Relaxed structures from a DFT study of O at the Σ13 (431)[-111] symmetric tilt grain boundary in bcc Mo

They can include metastable forms and reference structures, such as a clean host or a free molecule. Learned potentials proposed many of the starting structures, and made any amorphous part.

A slab (Mo160O), relaxed in r2SCAN with the first 24 atoms held:
161
Lattice="10.9146 0 0 -4.5478 9.2756 0 0 0 36.94" pbc="T T F"
Mo -0.585 2.224 16.757
Mo 2.144 2.224 16.757
Mo 4.873 2.224 16.757
Mo 7.601 2.224 16.757
Mo -4.319 8.871 17.565
Mo -1.59 8.871 17.565
Mo 1.139 8.871 17.565
Mo 3.868 8.871 17.565
Mo -0.819 6.332 17.856
Mo 1.911 6.332 17.856
Mo 4.639 6.332 17.856
Mo 7.368 6.332 17.856
Mo 1.452 1.682 19.084
Mo 4.18 1.682 19.084
Mo 6.909 1.682 19.084
Mo 9.638 1.682 19.084
Mo -2.052 4.222 19.363
Mo 0.677 4.222 19.363
Mo 3.405 4.222 19.363
Mo 6.134 4.222 19.363
Mo -2.862 6.845 20.187
Mo -0.134 6.845 20.187
Mo 2.595 6.845 20.187
Mo 5.324 6.845 20.187
O 2.514 3.166 6.209
Mo 2.041 7.433 6.483
Mo 4.727 7.447 6.502
Mo -3.433 7.455 6.513
Mo -0.723 7.476 6.479
Mo 2.91 4.996 6.948
Mo 5.634 5.043 7.04
Mo 8.358 5.031 7.005
Mo 0.072 5.121 6.992
Mo 1.135 2.506 7.537
Mo 3.927 2.493 7.59
Mo 6.583 2.535 7.616
Mo 9.348 2.533 7.616
Mo 4.76 0.045 8.126
Mo 2.013 0.054 8.137
Mo 7.491 0.06 8.108
Mo 10.218 0.07 8.114
Mo -1.578 6.818 8.778
Mo 1.168 6.811 8.751
Mo 3.877 6.833 8.787
Mo 6.609 6.814 8.775
Mo -0.681 4.305 9.359
Mo 2.043 4.31 9.354
Mo 4.768 4.318 9.367
Mo 7.501 4.309 9.378
Mo 0.247 1.813 10.015
Mo 2.98 1.816 9.983
Mo 5.718 1.812 10.007
Mo 8.445 1.812 9.998
Mo -3.4 8.615 10.608
Mo -0.667 8.608 10.606
Mo 2.055 8.612 10.607
Mo 4.786 8.602 10.601
Mo 0.236 6.095 11.247
Mo -2.495 6.097 11.255
Mo 2.961 6.101 11.257
Mo 5.693 6.099 11.263
Mo -1.602 3.591 11.849
Mo 1.128 3.588 11.847
Mo 3.854 3.587 11.843
Mo 6.585 3.589 11.85
Mo 2.064 1.082 12.503
Mo 4.787 1.086 12.498
Mo 7.522 1.083 12.499
Mo 10.251 1.09 12.498
Mo -1.613 7.885 13.089
Mo 1.114 7.886 13.09
Mo 3.842 7.887 13.092
Mo 6.569 7.886 13.093
Mo -0.676 5.38 13.698
Mo 2.05 5.38 13.697
Mo 4.777 5.378 13.701
Mo 7.509 5.379 13.704
Mo 0.235 2.873 14.309
Mo 2.963 2.874 14.31
Mo 5.692 2.873 14.31
Mo 8.421 2.876 14.312
Mo 1.163 0.369 15.007
Mo 3.892 0.368 15.009
Mo 6.619 0.369 15.007
Mo 9.348 0.368 15.012
Mo -2.53 7.182 15.522
Mo 0.198 7.182 15.522
Mo 2.926 7.182 15.522
Mo 5.657 7.182 15.522
Mo -1.609 4.631 16.148
Mo 1.119 4.632 16.148
Mo 3.846 4.632 16.147
Mo 6.575 4.632 16.149
Mo -3.889 9.256 20.792
Mo -1.16 9.256 20.793
Mo 1.568 9.255 20.793
Mo 4.297 9.256 20.793
Mo -0.261 2.534 21.416
Mo 2.467 2.534 21.416
Mo 5.196 2.534 21.416
Mo 7.925 2.534 21.416
Mo -1.114 4.993 21.931
Mo 1.614 4.993 21.931
Mo 4.343 4.993 21.931
Mo 7.072 4.993 21.931
Mo -2.043 7.499 22.63
Mo 0.686 7.499 22.63
Mo 3.415 7.499 22.63
Mo 6.144 7.499 22.63
Mo 1.593 0.73 23.239
Mo 4.322 0.73 23.238
Mo 7.051 0.73 23.239
Mo 9.779 0.73 23.238
Mo 0.655 3.236 23.849
Mo 3.384 3.236 23.849
Mo 6.113 3.236 23.849
Mo 8.841 3.236 23.849
Mo -0.216 5.709 24.441
Mo 2.513 5.709 24.441
Mo 5.242 5.709 24.441
Mo 7.971 5.709 24.441
Mo -3.877 8.214 25.091
Mo -1.148 8.214 25.091
Mo 1.581 8.214 25.091
Mo 4.31 8.214 25.091
Mo -0.223 1.448 25.683
Mo 2.506 1.448 25.683
Mo 5.234 1.448 25.683
Mo 7.963 1.448 25.683
Mo -1.126 3.961 26.338
Mo 1.603 3.96 26.338
Mo 4.332 3.961 26.338
Mo 7.061 3.961 26.338
Mo -2.015 6.439 26.942
Mo 0.714 6.439 26.942
Mo 3.442 6.439 26.942
Mo 6.171 6.439 26.942
Mo -2.958 8.938 27.568
Mo -0.23 8.938 27.568
Mo 2.499 8.938 27.568
Mo 5.228 8.938 27.568
Mo 0.702 2.165 28.17
Mo 3.431 2.165 28.171
Mo 6.16 2.165 28.17
Mo 8.888 2.165 28.171
Mo -0.245 4.68 28.83
Mo 2.484 4.68 28.83
Mo 5.213 4.68 28.83
Mo 7.941 4.68 28.83
Mo -1.137 7.154 29.322
Mo 1.592 7.154 29.322
Mo 4.321 7.154 29.322
Mo 7.049 7.154 29.322
Mo 2.449 0.381 29.923
Mo 5.178 0.381 29.923
Mo 7.907 0.381 29.923
Mo 10.635 0.381 29.923
Mo -1.152 2.801 30.445
Mo 1.577 2.801 30.445
Mo 4.305 2.801 30.445
Mo 7.034 2.801 30.445

A slab (Mo160O), relaxed in r2SCAN with the first 24 atoms held:
161
Lattice="10.9146 0 0 -4.5478 9.2756 0 0 0 36.94" pbc="T T F"
Mo -0.585 2.224 16.757
Mo 2.144 2.224 16.757
Mo 4.873 2.224 16.757
Mo 7.601 2.224 16.757
Mo -4.319 8.871 17.565
Mo -1.59 8.871 17.565
Mo 1.139 8.871 17.565
Mo 3.868 8.871 17.565
Mo -0.819 6.332 17.856
Mo 1.911 6.332 17.856
Mo 4.639 6.332 17.856
Mo 7.368 6.332 17.856
Mo 1.452 1.682 19.084
Mo 4.18 1.682 19.084
Mo 6.909 1.682 19.084
Mo 9.638 1.682 19.084
Mo -2.052 4.222 19.363
Mo 0.677 4.222 19.363
Mo 3.405 4.222 19.363
Mo 6.134 4.222 19.363
Mo -2.862 6.845 20.187
Mo -0.134 6.845 20.187
Mo 2.595 6.845 20.187
Mo 5.324 6.845 20.187
O 0.544 6.507 5.448
Mo 2.098 7.346 6.452
Mo -3.433 7.495 6.493
Mo -0.853 7.521 6.479
Mo 4.752 7.451 6.495
Mo 0.219 5.052 6.927
Mo 3.011 4.971 7.043
Mo 5.66 5.018 7.017
Mo 8.37 5.036 7.04
Mo 3.894 2.506 7.617
Mo 6.61 2.523 7.613
Mo 9.348 2.545 7.61
Mo 1.131 2.56 7.604
Mo 4.759 0.034 8.101
Mo 7.502 0.05 8.089
Mo 2.029 0.077 8.137
Mo 10.22 0.064 8.111
Mo 1.163 6.799 8.747
Mo -1.587 6.804 8.772
Mo 3.902 6.814 8.78
Mo 6.618 6.826 8.778
Mo -0.669 4.309 9.376
Mo 2.044 4.306 9.365
Mo 4.788 4.31 9.384
Mo 7.513 4.313 9.369
Mo 0.259 1.825 10.002
Mo 2.997 1.813 9.998
Mo 5.729 1.812 10
Mo 8.448 1.815 9.994
Mo -3.399 8.616 10.608
Mo -0.66 8.608 10.601
Mo 2.067 8.612 10.594
Mo 4.792 8.616 10.602
Mo 0.239 6.101 11.249
Mo 2.966 6.099 11.25
Mo -2.494 6.102 11.26
Mo 5.698 6.098 11.261
Mo -1.595 3.596 11.842
Mo 1.137 3.588 11.849
Mo 3.861 3.59 11.848
Mo 6.593 3.585 11.852
Mo 2.065 1.087 12.498
Mo 4.795 1.083 12.498
Mo 7.522 1.085 12.496
Mo 10.248 1.089 12.499
Mo -1.61 7.888 13.09
Mo 1.118 7.888 13.088
Mo 3.843 7.888 13.088
Mo 6.572 7.89 13.092
Mo -0.673 5.381 13.698
Mo 2.054 5.382 13.697
Mo 4.782 5.38 13.701
Mo 7.514 5.381 13.701
Mo 0.236 2.876 14.309
Mo 2.968 2.873 14.313
Mo 5.695 2.875 14.312
Mo 8.423 2.874 14.315
Mo 1.164 0.37 15.008
Mo 3.894 0.37 15.006
Mo 6.622 0.369 15.008
Mo 9.35 0.37 15.008
Mo -2.529 7.183 15.522
Mo 0.2 7.182 15.521
Mo 2.928 7.183 15.52
Mo 5.657 7.183 15.521
Mo -1.609 4.633 16.148
Mo 1.12 4.632 16.147
Mo 3.848 4.633 16.148
Mo 6.576 4.632 16.148
Mo -3.889 9.256 20.792
Mo -1.16 9.255 20.792
Mo 1.569 9.256 20.792
Mo 4.298 9.255 20.793
Mo -0.261 2.532 21.416
Mo 2.468 2.533 21.416
Mo 5.196 2.532 21.416
Mo 7.925 2.532 21.416
Mo -1.114 4.992 21.931
Mo 1.614 4.992 21.931
Mo 4.343 4.992 21.931
Mo 7.072 4.992 21.931
Mo -2.042 7.497 22.63
Mo 0.686 7.497 22.63
Mo 3.415 7.497 22.63
Mo 6.144 7.497 22.63
Mo 1.594 0.728 23.238
Mo 4.322 0.728 23.238
Mo 7.051 0.728 23.238
Mo 9.78 0.728 23.238
Mo 0.655 3.234 23.849
Mo 3.384 3.234 23.849
Mo 6.113 3.234 23.849
Mo 8.841 3.234 23.849
Mo -0.216 5.706 24.441
Mo 2.513 5.706 24.441
Mo 5.242 5.706 24.441
Mo 7.971 5.706 24.441
Mo -3.876 8.211 25.091
Mo -1.148 8.211 25.091
Mo 1.581 8.211 25.091
Mo 4.309 8.211 25.091
Mo -0.223 1.445 25.683
Mo 2.506 1.445 25.683
Mo 5.234 1.445 25.683
Mo 7.963 1.445 25.683
Mo -1.126 3.957 26.338
Mo 1.603 3.957 26.337
Mo 4.332 3.957 26.338
Mo 7.06 3.957 26.337
Mo -2.015 6.435 26.941
Mo 0.714 6.435 26.941
Mo 3.442 6.435 26.941
Mo 6.171 6.435 26.941
Mo -2.958 8.934 27.568
Mo -0.23 8.935 27.568
Mo 2.499 8.935 27.568
Mo 5.228 8.934 27.568
Mo 0.703 2.161 28.17
Mo 3.431 2.161 28.17
Mo 6.16 2.161 28.17
Mo 8.888 2.161 28.17
Mo -0.245 4.675 28.83
Mo 2.484 4.675 28.83
Mo 5.213 4.675 28.83
Mo 7.941 4.675 28.83
Mo -1.137 7.15 29.322
Mo 1.592 7.15 29.322
Mo 4.32 7.15 29.322
Mo 7.049 7.15 29.322
Mo 2.449 0.376 29.922
Mo 5.178 0.377 29.922
Mo 7.906 0.377 29.922
Mo 10.635 0.376 29.922
Mo -1.152 2.796 30.445
Mo 1.577 2.796 30.445
Mo 4.305 2.796 30.445
Mo 7.034 2.796 30.445
